Relaxed structures: Ni3Sn with Pb on 2 of 6 Sn sites

The cell and atoms relaxed within their starting symmetry. The learned potential PET-MAD chose the sites of any additives.

The crystal (Ni18Pb2Sn4), relaxed in r2SCAN:
{"group": "C2/c", "cell": {"a": 9.976, "b": 9.16, "c": 6.763, "beta": 96.63}, "sites": [["Ni", "4e", 0, 0.0877, 0.25], ["Ni", "8f", 0.0805, 0.3243, 0.4071], ["Ni", "8f", 0.0872, 0.1673, 0.9259], ["Ni", "8f", 0.1702, 0.4057, 0.0848], ["Ni", "8f", 0.2445, 0.1697, 0.2432], ["Pb", "4e", 0, 0.4174, 0.75], ["Sn", "8f", 0.1671, 0.0835, 0.5837]]}
